Relaxed structures: Zn2CrS4

The Cr and Zn atoms of Zn2CrS4 were arranged in different patterns on the sites that they share. All patterns used one cell of 14 atoms with 6 of these sites, and the atoms and the lattice relaxed.

Zn2CrS4 (Fmm2), spin-polarized, relaxed in rev-vdW-DF2 (VASP):
{"group": "Fmm2", "cell": {"a": 7.967, "b": 7.968, "c": 9.592}, "sites": [["Cr", "4a", 0, 0, 0], ["S", "8c", 0, 0.2264, 0.869], ["S", "8d", 0.2264, 0, 0.131], ["Zn", "8b", 0.25, 0.25, 0]]}
